Relaxed structures: R-3m Sb2Te3(0001) on F-43m CdS(111)A

4 cells of Sb2Te3(0001) on 4 of CdS(111)A, with [2-1-10] along [10-1]; the film is strained by −3.2% and −3.2% in the plane and +3.4% along its normal. The learned potential PET-MAD placed the film on the substrate, for up to three pairs of terminations. DFT then relaxed up to 6 Å on each side of the interface, with the rest of the substrate held and the rest of the film rigid, and the same atoms of each slab alone.

The strained slab of R-3m Sb2Te3(0001) alone (24 Sb and 36 Te atoms), relaxed in r2SCAN+rVV10:
60
Lattice="8.2902 0 0 -4.1451 7.1795 0 0 0 43.2" pbc="T T F"
Te -2 3.539 7.09
Te 2.145 3.539 7.09
Te -4.072 7.129 7.09
Te 0.073 7.129 7.09
Sb 2.146 1.148 8.84
Sb 6.291 1.148 8.84
Sb 0.074 4.738 8.84
Sb 4.219 4.738 8.84
Te 0.071 2.344 10.877
Te 4.216 2.344 10.877
Te -2.002 5.934 10.877
Te 2.143 5.934 10.877
Sb -2.001 3.54 12.913
Sb 2.144 3.54 12.913
Sb -4.074 7.13 12.913
Sb 0.071 7.13 12.913
Te 2.143 1.146 14.67
Te 6.288 1.146 14.67
Te 0.071 4.736 14.67
Te 4.216 4.736 14.67
Te 0.071 2.343 17.8
Te 4.216 2.343 17.8
Te -2.002 5.932 17.8
Te 2.143 5.932 17.8
Sb -2 3.54 19.555
Sb 2.145 3.54 19.555
Sb -4.073 7.13 19.555
Sb 0.072 7.13 19.555
Te 2.143 1.146 21.6
Te 6.288 1.146 21.6
Te 0.071 4.735 21.6
Te 4.216 4.735 21.6
Sb 0.071 2.343 23.64
Sb 4.216 2.343 23.64
Sb -2.001 5.933 23.64
Sb 2.144 5.933 23.64
Te -2.002 3.539 25.397
Te 2.143 3.539 25.397
Te -4.074 7.129 25.397
Te 0.071 7.129 25.397
Te 2.143 1.146 28.528
Te 6.288 1.146 28.528
Te 0.071 4.736 28.528
Te 4.216 4.736 28.528
Sb 0.072 2.344 30.283
Sb 4.217 2.344 30.283
Sb -2 5.934 30.283
Sb 2.145 5.934 30.283
Te -2.003 3.539 32.318
Te 2.142 3.539 32.318
Te -4.075 7.128 32.318
Te 0.07 7.128 32.318
Sb 2.143 1.147 34.356
Sb 6.288 1.147 34.356
Sb 0.071 4.737 34.356
Sb 4.216 4.737 34.356
Te 0.072 2.341 36.11
Te 4.217 2.341 36.11
Te -2.001 5.93 36.11
Te 2.144 5.93 36.11

The interface (28 Cd, 28 S, 24 Sb and 36 Te atoms), relaxed in r2SCAN+rVV10:
116
Lattice="8.2902 0 0 -4.1451 7.1795 0 0 0 67.2" pbc="T T F"
S 4.142 2.344 6.857
S -2.031 6.013 6.86
S 2.023 6.007 6.857
Cd 4.143 0.003 7.811
Cd 5.827 3.816 7.847
Cd 4.139 6.735 7.849
Cd 2.458 3.814 7.853
S -0.002 0.014 10.34
S -2.066 3.585 10.34
S 2.059 3.585 10.343
S 4.142 0 10.376
Cd 2.086 1.189 11.182
Cd 6.199 1.188 11.181
Cd -0.005 4.804 11.182
Cd 4.142 4.788 11.2
S 2.072 1.197 13.723
S 6.218 1.197 13.723
S 0 4.786 13.723
S 4.145 4.786 13.723
Cd 0 2.393 14.569
Cd 4.145 2.393 14.569
Cd -2.073 5.983 14.569
Cd 2.072 5.983 14.569
S 0 2.393 17.108
S 4.145 2.393 17.108
S -2.073 5.983 17.108
S 2.072 5.983 17.108
Cd 0 0 17.954
Cd 4.145 0 17.954
Cd -2.073 3.59 17.954
Cd 2.072 3.59 17.954
S 0 0 20.492
S 4.145 0 20.492
S -2.073 3.59 20.492
S 2.072 3.59 20.492
Cd 2.072 1.197 21.338
Cd 6.218 1.197 21.338
Cd 0 4.786 21.338
Cd 4.145 4.786 21.338
S 2.072 1.197 23.877
S 6.218 1.197 23.877
S 0 4.786 23.877
S 4.145 4.786 23.877
Cd -0.014 2.401 24.637
Cd 4.162 2.401 24.641
Cd -2.071 5.964 24.641
Cd 2.075 5.982 24.897
S -0.094 2.448 27.14
S 4.235 2.45 27.145
S -2.077 5.877 27.145
S 2.069 5.985 27.548
Cd 0.154 0.092 28.085
Cd 3.986 0.092 28.082
Cd 2.071 3.41 28.084
Cd -2.071 3.59 28.139
S 2.071 1.197 29.555
Te 6.219 3.585 31.123
Te 2.09 3.652 31.446
Te 4.096 7.127 31.445
Te 0.052 7.146 31.452
Sb 0.003 2.387 33.092
Sb 4.201 2.391 33.129
Sb -2.045 5.929 33.127
Sb 2.089 5.97 33.23
Te 2.078 1.19 34.985
Te 6.231 1.203 35.281
Te -0.002 4.766 35.281
Te 4.169 4.769 35.289
Sb -2.049 3.573 37.275
Sb 2.096 3.573 37.275
Sb -4.122 7.162 37.275
Sb 0.023 7.162 37.275
Te 0.022 2.376 39.032
Te 4.167 2.376 39.032
Te -2.05 5.966 39.032
Te 2.095 5.966 39.032
Te 2.095 1.18 42.162
Te 6.24 1.18 42.162
Te 0.022 4.769 42.162
Te 4.168 4.769 42.162
Sb -2.048 3.572 43.917
Sb 2.097 3.572 43.917
Sb -4.121 7.162 43.917
Sb 0.024 7.162 43.917
Te 0.022 2.376 45.962
Te 4.167 2.376 45.962
Te -2.05 5.966 45.962
Te 2.095 5.966 45.962
Sb 2.096 1.18 48.003
Sb 6.241 1.18 48.003
Sb 0.023 4.769 48.003
Sb 4.168 4.769 48.003
Te -2.05 3.573 49.759
Te 2.095 3.573 49.759
Te -4.123 7.163 49.759
Te 0.022 7.163 49.759
Te 0.023 2.376 52.89
Te 4.168 2.376 52.89
Te -2.05 5.966 52.89
Te 2.095 5.966 52.89
Sb 2.097 1.179 54.645
Sb 6.242 1.179 54.645
Sb 0.024 4.769 54.645
Sb 4.169 4.769 54.645
Te -2.051 3.574 56.68
Te 2.094 3.574 56.68
Te -4.124 7.163 56.68
Te 0.021 7.163 56.68
Sb 0.023 2.377 58.719
Sb 4.168 2.377 58.719
Sb -2.049 5.967 58.719
Sb 2.096 5.967 58.719
Te 2.094 1.178 60.472
Te 6.239 1.178 60.472
Te 0.021 4.768 60.472
Te 4.166 4.768 60.472
